Relaxed surfaces of CaTa4O11 (P6322)

Miller indices refer to the conventional cell with roughly a = 6.2 Å, c = 12.3 Å. A slab's termination, or an adsorbate's site, needn't be the most stable one. Unless it was free, the lattice is the bulk crystal's, which may come from another functional.

A (11-20) slab (12 Ca, 132 O and 48 Ta atoms), relaxed in r2SCAN with the first 64 atoms held:
192
Lattice="10.7611 0 0 0 12.2695 0 0 0 35.2374" pbc="T T F"
O 7.425 4.226 14.545
O 5.381 6.135 14.538
O 3.336 8.044 14.545
Ta 3.452 6.135 14.952
Ta 7.309 6.135 14.952
O 3.041 4.226 15.055
O 7.72 8.044 15.055
Ta 0 6.135 15.186
O 4.057 0 15.302
O 6.704 0 15.302
O 0.294 4.226 15.49
O 10.467 8.044 15.49
O 8.968 0.416 16.065
Ta 1.794 3.067 16.065
Ca 8.968 3.067 16.065
O 8.968 5.719 16.065
O 1.794 6.55 16.065
Ca 1.794 9.202 16.065
Ta 8.968 9.202 16.065
O 1.794 11.854 16.065
O 0.294 1.909 16.641
O 10.467 10.361 16.641
O 4.057 6.135 16.829
O 6.704 6.135 16.829
Ta 0 0 16.945
O 3.041 1.909 17.076
O 7.72 10.361 17.076
Ta 3.452 0 17.179
Ta 7.309 0 17.179
O 5.381 0 17.593
O 7.425 1.909 17.586
O 0 6.135 17.644
O 3.336 10.361 17.586
O 2.045 4.226 17.651
O 8.716 8.044 17.651
Ta 1.929 6.135 18.058
Ta 8.832 6.135 18.058
O 8.422 4.226 18.161
O 2.339 8.044 18.161
Ta 5.381 6.135 18.293
O 1.323 0 18.408
O 9.438 0 18.408
O 5.675 4.226 18.597
O 5.086 8.044 18.597
O 3.587 0.416 19.172
Ca 3.587 3.067 19.172
Ta 7.174 3.067 19.172
O 3.587 5.719 19.172
O 7.174 6.55 19.172
Ta 3.587 9.202 19.172
Ca 7.174 9.202 19.172
O 7.174 11.854 19.172
O 5.675 1.909 19.747
O 5.086 10.361 19.747
O 1.323 6.135 19.936
O 9.438 6.135 19.936
Ta 5.381 0 20.051
O 8.422 1.909 20.183
O 2.339 10.361 20.183
Ta 1.929 0 20.286
Ta 8.832 0 20.286
O 0 0 20.7
O 2.045 1.909 20.692
O 8.716 10.361 20.692
O 9.151 6.099 7.55
O 1.61 6.171 7.55
O 5.381 6.135 8.221
Ta 0 6.135 8.531
O 7.439 4.183 8.632
O 3.322 8.087 8.632
Ta 7.323 5.963 8.7
Ta 3.438 6.307 8.7
O 2.979 4.147 8.844
O 7.782 8.122 8.844
O 0.22 4.225 9.151
O 10.541 8.044 9.151
O 8.825 0.481 9.746
O 1.936 11.789 9.746
Ca 8.951 3.04 9.839
Ca 1.81 9.229 9.839
Ta 1.783 3.299 9.911
O 9.084 5.867 9.941
O 1.677 6.402 9.941
Ta 8.978 8.97 9.911
O 0.376 1.772 9.99
O 10.385 10.497 9.99
O 5.381 0 10.503
Ta 0 0 10.605
O 3.048 1.874 10.611
O 4.035 6.13 10.598
O 6.726 6.139 10.598
O 7.713 10.395 10.611
Ta 7.352 0.002 10.875
Ta 3.409 12.268 10.875
O 7.342 1.918 11.372
O 3.419 10.352 11.372
O 1.944 4.145 11.569
O 8.817 8.124 11.569
O 0 6.135 11.757
Ta 8.862 6.079 11.845
Ta 1.899 6.191 11.845
O 8.478 4.175 11.976
Ta 5.381 6.135 12.006
O 2.283 8.095 11.976
O 1.309 0.029 12.111
O 9.452 12.24 12.111
O 5.675 4.215 12.36
O 5.086 8.055 12.36
O 3.65 0.372 12.821
O 7.111 11.898 12.821
Ta 7.151 3.074 12.94
O 3.588 5.703 12.935
O 7.173 6.566 12.935
Ta 3.61 9.196 12.94
Ca 3.609 3.114 12.967
Ca 7.152 9.155 12.967
O 5.642 1.891 13.545
O 5.119 10.379 13.545
O 1.393 6.131 13.81
O 9.368 6.139 13.81
Ta 5.381 0 13.932
Ta 1.912 0.001 14.005
O 8.41 1.88 13.952
O 2.351 10.39 13.952
Ta 8.849 12.268 14.005
O 0 0 14.412
O 2.089 1.886 14.455
O 8.672 10.384 14.455
O 7.469 4.249 20.782
O 5.381 6.135 20.825
O 3.292 8.02 20.782
Ta 3.468 6.136 21.233
Ta 7.293 6.134 21.233
O 3.03 4.255 21.285
Ta 0 6.135 21.306
O 7.732 8.014 21.285
O 6.773 0.004 21.427
O 3.988 12.265 21.427
O 0.262 4.244 21.693
O 10.499 8.025 21.693
O 8.969 0.432 22.302
Ca 8.99 3.02 22.271
Ta 1.77 3.061 22.297
Ca 1.771 9.249 22.271
Ta 8.991 9.209 22.297
O 1.792 11.838 22.302
O 9.031 5.763 22.416
O 1.73 6.506 22.416
O 0.294 1.92 22.878
O 10.467 10.349 22.878
O 6.689 6.106 23.126
O 4.072 6.164 23.126
Ta 0 0 23.231
O 3.097 1.96 23.262
O 7.664 10.309 23.262
Ta 3.482 0.056 23.392
Ta 7.279 12.214 23.392
O 5.381 0 23.481
O 7.324 1.989 23.669
O 3.437 10.28 23.669
O 1.961 4.217 23.865
O 8.8 8.053 23.865
Ta 1.972 6.133 24.363
Ta 8.789 6.136 24.363
O 9.415 0.004 24.64
O 8.429 4.261 24.627
Ta 5.381 6.135 24.632
O 2.332 8.009 24.627
O 1.346 12.265 24.64
O 0 6.135 24.735
O 5.756 4.363 25.248
O 5.005 7.907 25.248
O 3.703 0.267 25.297
Ta 7.164 2.836 25.326
Ta 3.597 9.434 25.326
O 7.058 12.002 25.297
Ca 3.571 3.095 25.398
Ca 7.19 9.175 25.398
O 3.444 5.654 25.492
O 7.317 6.616 25.492
O 5.6 1.909 26.087
O 5.161 10.36 26.087
O 8.359 1.987 26.393
O 2.402 10.282 26.393
Ta 1.942 0.172 26.538
Ta 8.819 12.097 26.538
O 2.058 1.952 26.606
O 8.703 10.317 26.606
Ta 5.381 0 26.706
O 0 0 27.016
O 3.77 0.036 27.687
O 6.991 12.233 27.687

A (11-20) slab (8 Ca, 88 O and 32 Ta atoms), relaxed in r2SCAN:
128
Lattice="10.7761 0 0 0 12.2868 0 0 0 29.0453" pbc="T T F"
O 9.161 6.098 7.592
O 1.615 6.189 7.592
O 5.388 6.143 8.269
Ta 0 6.143 8.563
O 7.462 4.207 8.697
Ta 7.332 5.986 8.742
Ta 3.444 6.301 8.742
O 3.314 8.08 8.697
O 2.967 4.174 8.867
O 7.809 8.113 8.867
O 0.21 4.24 9.188
O 10.566 8.047 9.188
O 8.835 0.516 9.726
O 1.942 11.771 9.726
Ca 8.975 3.009 9.856
Ta 1.785 3.309 9.944
Ta 8.991 8.978 9.944
Ca 1.801 9.278 9.856
O 0.38 1.786 10.013
O 9.112 5.907 9.995
O 1.664 6.38 9.995
O 10.397 10.5 10.013
O 5.388 0 10.428
O 3.053 1.866 10.512
O 7.723 10.421 10.512
Ta 0 0 10.619
O 4.027 6.114 10.649
O 6.749 6.173 10.649
Ta 3.424 0.006 10.825
Ta 7.352 12.281 10.825
O 7.326 1.939 11.361
O 3.45 10.348 11.361
O 1.976 4.144 11.615
O 8.8 8.143 11.615
O 0 6.143 11.889
Ta 8.857 6.09 11.872
Ta 1.919 6.197 11.872
O 8.488 4.198 12.009
Ta 5.388 6.143 12.049
O 2.288 8.089 12.009
O 1.322 0.044 12.081
O 9.454 12.243 12.081
O 5.693 4.245 12.435
O 5.084 8.042 12.435
O 3.667 0.403 12.73
O 7.109 11.884 12.73
Ta 7.176 3.032 12.944
Ta 3.6 9.254 12.944
O 3.6 5.752 13.017
O 7.176 6.535 13.017
Ca 3.638 3.145 13.052
Ca 7.138 9.142 13.052
O 5.659 1.903 13.564
O 5.117 10.383 13.564
Ta 5.388 0 13.929
O 8.445 1.881 13.912
O 9.324 6.086 13.914
O 1.452 6.201 13.914
O 2.331 10.406 13.912
Ta 1.93 0.058 14
Ta 8.846 12.229 14
O 0 0 14.355
O 2.062 1.941 14.418
O 8.714 10.346 14.418
O 7.45 4.203 14.628
O 3.326 8.084 14.628
O 5.388 6.143 14.69
Ta 7.318 6.085 15.045
Ta 3.458 6.202 15.045
O 3.936 0.058 15.132
O 3.057 4.263 15.133
Ta 0 6.143 15.116
O 7.719 8.024 15.133
O 6.84 12.229 15.132
O 0.271 4.24 15.481
O 10.505 8.047 15.481
O 8.988 0.391 16.028
Ca 9.026 2.999 15.994
Ca 1.75 9.288 15.994
O 1.788 11.896 16.028
Ta 1.788 3.111 16.101
Ta 8.988 9.176 16.101
O 9.055 5.741 16.315
O 1.721 6.546 16.315
O 0.305 1.898 16.61
O 10.472 10.389 16.61
Ta 0 0 16.997
O 3.1 1.946 17.036
O 6.71 6.1 16.964
O 4.066 6.187 16.964
O 7.676 10.341 17.036
O 5.388 0 17.156
Ta 3.469 0.054 17.173
Ta 7.307 12.233 17.173
O 7.364 2 17.43
O 3.412 10.287 17.43
O 1.938 4.205 17.684
O 8.838 8.082 17.684
Ta 1.964 6.15 18.22
Ta 8.812 6.137 18.22
O 9.415 0.029 18.397
Ta 5.388 6.143 18.426
O 1.361 12.257 18.397
O 8.441 4.278 18.534
O 2.335 8.009 18.534
O 0 6.143 18.617
O 5.768 4.357 19.032
O 5.009 7.93 19.032
O 3.724 0.237 19.05
Ta 7.173 2.835 19.102
Ta 3.603 9.452 19.102
O 7.052 12.05 19.05
Ca 3.587 3.135 19.189
Ca 7.189 9.152 19.189
O 3.447 5.627 19.319
O 7.33 6.659 19.319
O 5.598 1.904 19.858
O 5.178 10.383 19.858
O 8.355 1.97 20.178
O 2.421 10.317 20.178
Ta 1.944 0.157 20.303
O 2.074 1.936 20.349
O 8.702 10.351 20.349
Ta 8.832 12.129 20.303
Ta 5.388 0 20.483
O 0 0 20.776
O 3.773 0.046 21.453
O 7.003 12.241 21.453

A (10-12) slab (6 Ca, 66 O and 24 Ta atoms), relaxed in r2SCAN:
96
Lattice="6.2216 0 0 0 16.3429 0 0 0 29.1634" pbc="T T F"
O 3.758 7.051 7.533
O 5.202 14.561 7.628
O 6.158 6.538 8.918
O 5.894 0.874 9.006
O 2.516 12.66 9.143
Ta 4.25 6.922 9.178
Ta 5.31 15.267 9.185
O 0.695 3.947 9.35
O 3.436 15.652 9.768
O 2.412 6.693 9.935
O 0.864 14.894 9.856
Ta 6.154 2.392 10.021
O 4.678 8.688 9.975
Ca 3.161 10.705 9.974
O 4.457 5.241 10.313
Ta 0.881 5.735 10.32
Ta 2.414 13.968 10.376
O 4.791 13.77 10.502
O 4.485 2.59 10.794
O 5.157 10.89 11.092
Ta 6.017 9.143 11.376
Ca 3.002 0.818 11.473
O 1.011 1.983 11.488
O 0.318 7.265 11.512
O 2.253 4.59 11.582
O 1.459 10.061 11.559
O 3.107 12.402 11.668
O 0.829 12.896 11.666
Ta 4.158 4.335 11.935
O 6.193 4.655 11.941
Ta 5.144 12.643 11.981
O 2.488 15.042 12.218
O 3.105 2.857 12.921
Ta 1.162 3.443 13.083
O 5.391 8.963 13.114
Ta 1.884 11.653 13.114
O 4.107 5.6 13.389
O 4.715 13.947 13.424
O 5.478 2.967 13.508
O 3.747 11.07 13.538
O 6.125 11.771 13.56
O 3.748 0.423 13.674
Ca 6.169 6.739 13.846
Ta 3.107 14.912 13.975
O 1.472 4.928 14.235
O 2.088 13.189 14.236
O 1.525 2.132 14.582
Ta 4.05 2.132 14.582
O 1.474 10.303 14.582
Ta 5.158 10.303 14.582
O 2.088 7.418 14.927
O 1.472 15.679 14.928
Ta 3.107 5.695 15.189
Ca 6.169 13.868 15.317
O 3.748 3.841 15.489
O 6.125 8.836 15.604
O 3.747 9.537 15.626
O 5.478 1.297 15.655
O 4.715 6.659 15.74
O 4.107 15.007 15.774
Ta 1.884 8.954 16.049
O 5.391 11.643 16.049
Ta 1.162 0.821 16.08
O 3.105 1.407 16.242
O 2.488 5.565 16.945
Ta 5.144 7.964 17.182
O 6.193 15.952 17.222
Ta 4.158 16.272 17.228
O 0.829 7.71 17.498
O 3.107 8.205 17.496
O 1.459 10.546 17.605
O 2.253 16.017 17.581
O 1.011 2.281 17.675
Ca 3.002 3.446 17.69
O 0.318 13.342 17.651
Ta 6.017 11.464 17.788
O 5.157 9.716 18.072
O 4.485 1.674 18.37
O 4.791 6.837 18.661
Ta 2.414 6.639 18.787
Ta 0.881 14.872 18.843
O 4.457 15.365 18.85
Ta 6.154 1.872 19.142
Ca 3.161 9.901 19.19
O 4.678 11.919 19.188
O 2.412 13.914 19.228
O 0.864 5.713 19.308
O 3.436 4.954 19.395
O 0.695 0.317 19.813
Ta 5.31 5.34 19.979
O 2.516 7.947 20.021
Ta 4.25 13.685 19.986
O 5.894 3.39 20.158
O 6.158 14.068 20.245
O 5.202 6.046 21.536
O 3.758 13.556 21.631

A (10-14) slab (8 Ca, 88 O and 32 Ta atoms), relaxed in r2SCAN with the first 50 atoms held:
128
Lattice="6.2216 0 0 0 24.8085 0 0 0 25.5303" pbc="T T F"
O 0.764 10.278 10.775
O 1.521 18.807 10.782
O 5.457 22.682 10.775
O 5.21 6.147 10.928
O 3.111 10.895 10.904
O 4.123 17.937 11.278
O 1.59 5.277 11.424
Ta 2.231 9.128 11.431
O 4.693 9.128 11.431
O 1.59 12.979 11.438
O 1.529 21.532 11.431
Ta 3.991 21.532 11.431
O 4.123 0.319 11.584
O 5.21 12.108 11.934
O 3.111 7.361 11.958
O 0.764 7.978 12.087
O 5.457 20.382 12.087
O 1.521 24.258 12.08
Ca 0 1.365 12.32
O 5.643 3.754 12.292
Ta 0 13.77 12.32
Ta 5.106 7.449 12.388
Ta 1.115 19.854 12.388
O 0.578 15.649 12.583
O 3.111 20.179 12.683
O 0 18.205 12.847
O 3.689 22.735 12.948
Ta 1.995 6.125 13.143
Ta 4.226 18.53 13.143
O 2.533 9.82 13.239
Ca 3.111 12.209 13.21
Ta 3.111 24.614 13.21
O 3.875 5.597 13.444
O 2.346 18.001 13.444
O 4.631 14.126 13.451
O 2.099 1.467 13.596
O 0 6.214 13.573
O 1.012 13.256 13.947
O 4.701 0.596 14.092
O 1.582 4.447 14.099
Ta 5.342 4.447 14.099
O 4.701 8.298 14.107
Ta 0.88 16.851 14.099
O 4.639 16.851 14.099
O 1.012 20.447 14.252
O 0 2.68 14.626
O 2.099 7.428 14.603
O 4.631 19.577 14.748
O 3.875 3.297 14.755
O 2.346 15.701 14.755
O 3.211 8.561 6.65
O 5.93 1.974 7.475
O 4.141 14.505 7.589
O 2.511 2.357 7.689
O 0.872 14.635 7.785
O 2.76 19.241 7.94
O 4.333 23.587 8.023
Ta 3.195 9.447 8.146
Ca 3.095 21.494 8.144
Ta 4.31 2.712 8.178
O 2.292 11.096 8.183
Ta 2.606 15.487 8.411
Ta 5.578 13.902 8.705
O 1.133 22.404 8.679
Ta 1.104 1.481 8.791
O 4.929 9.872 8.759
O 3.994 16.811 8.89
O 1.048 5.166 8.971
O 4.582 4.308 9.109
O 1.551 16.93 9.091
O 0.359 12.296 9.2
O 2.353 0.178 9.312
O 4.241 12.425 9.371
Ta 2.969 18.41 9.537
O 4.323 1.652 9.572
O 2.539 8.333 9.585
O 0.005 0.057 9.668
Ta 4.282 24.342 9.656
Ca 3.011 6.05 9.774
Ta 2.285 12.301 9.775
O 2.623 14.28 9.753
O 3.726 20.282 9.999
O 0.8 2.68 10.169
O 3.135 22.866 10.235
Ta 1.102 23.117 10.338
Ta 0.086 4.627 10.391
Ta 5.222 10.854 10.428
O 5.681 14.643 10.394
Ca 6.107 17.003 10.707
Ca 2.996 21.38 14.823
Ta 2.111 2.721 15.102
Ta 3.197 8.948 15.139
O 2.57 23.741 15.136
Ta 4.213 15.266 15.193
O 0.024 15.518 15.296
O 3.911 10.895 15.362
O 0.616 18.102 15.531
Ta 5.396 1.274 15.755
Ca 6.122 7.525 15.756
O 5.734 24.104 15.777
O 5.649 5.242 15.946
O 3.116 13.518 15.862
Ta 1.171 14.042 15.875
O 1.212 11.923 15.958
Ta 6.08 19.974 15.993
O 1.13 1.15 16.159
O 5.464 13.397 16.218
O 3.47 1.278 16.33
O 1.471 9.267 16.421
O 4.662 21.453 16.439
O 4.159 8.409 16.559
O 0.883 21.573 16.641
Ta 4.215 12.094 16.739
O 1.818 3.703 16.772
Ta 2.468 24.481 16.826
O 4.244 15.98 16.851
Ta 5.717 22.897 17.12
O 5.403 2.479 17.347
Ta 0.084 4.128 17.385
Ta 1.199 10.863 17.352
Ca 6.206 16.889 17.386
O 1.222 14.796 17.508
O 5.871 19.142 17.591
O 3.983 23.749 17.746
O 5.622 11.218 17.841
O 1.03 23.878 17.941
O 2.819 11.601 18.056
O 0.1 5.014 18.88

A (11-22) slab (8 Ca, 88 O and 32 Ta atoms), relaxed in r2SCAN with the first 52 atoms held:
128
Lattice="10.7761 0 0 0 13.7722 0 0 0 26.4985" pbc="T T F"
O 4.064 0.92 11.156
O 6.712 0.92 11.156
Ta 5.388 7.754 11.259
Ta 1.932 7.647 11.469
Ta 8.844 7.647 11.469
O 8.436 12.382 11.482
O 0 7.46 11.838
O 0 0.55 11.885
Ca 1.796 4.005 11.862
Ta 8.98 4.005 11.862
O 5.682 9.597 11.854
Ca 3.592 10.891 11.862
Ta 7.184 10.891 11.862
O 5.682 12.186 11.869
O 8.436 9.401 12.241
Ta 1.932 0.364 12.254
Ta 8.844 0.364 12.254
Ta 5.388 0.257 12.464
O 4.064 7.091 12.567
O 6.712 7.091 12.567
O 2.046 9.171 12.695
O 8.73 2.254 12.757
O 10.483 4.778 12.901
O 1.796 6.373 13.061
O 3.592 13.259 13.061
O 2.34 2.024 13.211
O 7.728 4.582 13.288
O 7.184 0.232 13.438
O 8.98 7.118 13.438
O 5.094 1.828 13.598
O 3.342 4.352 13.741
O 7.434 11.206 13.804
O 1.324 13.287 13.931
O 9.452 13.287 13.931
Ta 0 6.348 14.034
Ta 3.456 6.242 14.244
Ta 7.32 6.242 14.244
O 3.048 10.977 14.257
Ta 3.592 2.6 14.637
Ca 7.184 2.6 14.637
O 5.388 6.055 14.613
O 0.294 8.192 14.63
Ta 1.796 9.486 14.637
Ca 8.98 9.486 14.637
O 0.294 10.781 14.644
O 5.388 12.917 14.661
O 3.048 7.996 15.016
Ta 3.456 12.73 15.029
Ta 7.32 12.73 15.029
Ta 0 12.624 15.24
O 1.324 5.686 15.343
O 9.452 5.686 15.343
O 1.572 9.151 7.415
O 9.111 9.657 7.611
O 7.457 7.329 7.798
O 5.13 4.849 7.976
O 3.225 7.063 8.196
O 7.389 0.153 8.39
O 1.531 2.307 8.433
O 9.189 2.316 8.422
O 5.168 9.129 8.366
Ta 0.088 9.377 8.518
O 3.057 0.017 8.634
Ta 3.341 8.946 8.601
Ta 7.628 8.91 8.62
O 2.911 10.887 8.959
O 0.225 11.149 8.988
O 0.302 13.657 8.97
O 5.322 1.959 9.071
Ta 3.845 5.437 9.068
Ca 7.138 5.411 9.082
Ta 1.829 12.494 9.2
Ca 8.901 12.495 9.215
Ta 7.336 1.624 9.42
Ta 10.744 1.883 9.373
Ta 3.446 1.779 9.48
O 9.407 8.412 9.673
O 3.303 3.711 9.804
O 1.289 8.639 9.868
O 7.448 10.545 9.901
O 5.182 6.124 10.216
O 9.01 0.864 10.331
O 7.121 7.893 10.287
O 7.738 3.487 10.401
O 2.379 6.06 10.548
O 3.649 8.581 10.525
O 1.817 1.592 10.7
O 10.499 3.305 10.736
O 8.693 5.812 10.975
O 2.062 12.493 11.041
O 3.304 0.794 15.524
O 7.45 7.884 15.457
O 5.111 3.3 15.763
O 7.205 5.014 15.798
O 7.767 0.545 15.951
O 9.037 11.797 15.974
O 2.35 3.118 16.098
O 3.622 5.741 16.167
O 1.733 12.484 16.212
O 10.57 0.482 16.283
O 2.06 9.833 16.597
O 6.677 11.739 16.63
O 8.691 2.894 16.695
O 4.019 11.966 16.826
Ta 8.834 4.826 17.019
Ta 5.356 4.722 17.125
Ta 1.947 4.982 17.078
Ca 3.513 7.882 17.284
Ta 7.217 7.884 17.298
Ca 1.75 1.194 17.416
Ta 9.233 1.169 17.43
O 10.71 4.647 17.428
O 5.69 6.72 17.529
O 5.613 9.229 17.511
O 8.299 9.49 17.539
O 8.445 6.588 17.864
Ta 8.729 11.432 17.897
Ta 2.24 11.468 17.879
Ta 5.476 11.001 17.98
O 3.801 4.289 18.076
O 6.919 4.298 18.066
O 2.001 6.452 18.109
O 10.556 11.249 18.133
O 8.613 13.315 18.303
O 10.518 1.757 18.522
O 2.069 13.049 18.7
O 3.723 10.721 18.887
O 6.96 11.226 19.083

A (10-11) slab (6 Ca, 66 O and 24 Ta atoms), relaxed in r2SCAN with the first 42 atoms held:
96
Lattice="6.2216 0 0 3.1108 13.4163 0 0 0 29.8657" pbc="T T F"
O 6.222 9.427 11.887
Ta 4.226 9.864 11.93
O 5.643 5.097 12.269
O 3.875 2.931 12.444
O 2.346 9.62 12.487
O 2.099 0.77 12.607
O 4.631 11.663 12.594
O 6.222 2.359 12.709
Ta 1.995 2.686 13.001
O 6.8 7.218 13.2
Ta 6.222 12.623 13.288
O 4.701 0.368 13.524
O 4.639 9.089 13.699
Ta 7.101 9.089 13.699
O 1.59 4.393 13.875
Ta 6.222 5.554 14.11
O 6.8 10.959 14.199
Ta 5.106 2.074 14.397
O 3.111 2.402 14.689
O 5.21 3.991 14.792
O 4.631 6.514 14.805
O 2.346 8.557 14.912
O 0.764 1.83 14.954
O 5.643 13.08 15.129
Ta 4.226 8.313 15.469
O 6.222 8.75 15.512
O 7.234 6.112 15.722
Ca 3.111 4.833 15.755
Ta 2.231 1.299 16.166
O 4.693 1.299 16.166
O 4.123 9.901 16.611
Ca 6.222 11.18 16.578
O 3.111 7.263 16.821
Ta 7.337 7.701 16.864
O 2.533 2.933 17.204
O 0.764 0.767 17.379
O 5.457 7.456 17.421
O 7.742 9.499 17.528
O 8.32 12.023 17.541
O 3.111 0.195 17.644
Ta 5.106 0.523 17.936
O 3.689 5.055 18.134
O 3.605 12.953 7.491
O 3.238 4.544 7.562
O 6.844 4.708 7.583
O 5.332 2.512 7.83
Ta 5.042 4.402 8.219
O 3.68 9.436 8.265
Ta 0.311 1.178 8.601
O 1.739 2.314 8.623
O 4.66 6.563 8.654
O 8.006 11.398 8.77
Ta 3.698 11.457 8.769
Ta 1.975 4.317 9.013
Ta 3.342 7.815 9.205
O 2.151 6.191 9.549
O 5.518 10.79 9.678
O 6.233 4.608 9.824
O 7.772 8.706 9.82
O 4.003 13.094 9.827
O 3.94 3.912 9.87
O 5.65 1.706 10.271
Ta 7.263 10.515 10.362
O 3.137 10.834 10.615
Ca 6.366 6.926 10.694
O 4.208 8.175 10.817
O 1.523 3.439 11.23
Ta 5.427 3.425 11.228
O 7.199 12.021 11.681
Ca 3.101 13.312 11.82
Ta 3.119 10.439 18.173
O 4.632 11.641 18.49
Ta 3.947 6.926 18.576
O 7.82 6.965 18.637
O 4.732 2.322 18.722
Ta 3.083 3.367 19.001
O 3.728 8.781 19.133
Ta 5.133 13.301 19.444
O 1.567 4.385 19.649
O 6.187 0.503 19.703
O 2.151 1.821 19.766
O 5.467 6.485 19.878
O 6.981 13.019 19.96
O 8.657 10.661 20.136
Ca 6.292 2.805 20.348
Ta 7.345 6.264 20.43
O 3.179 6.51 20.478
O 4.056 3.775 20.817
Ta 8.673 12.396 20.915
O 4.453 12.461 21.025
Ca 3.001 8.793 21.352
Ta 4.575 5.469 21.503
O 7.356 7.75 21.481
O 6.443 5.051 21.726
O 8.242 12.379 22.596
O 3.976 6.11 23.017
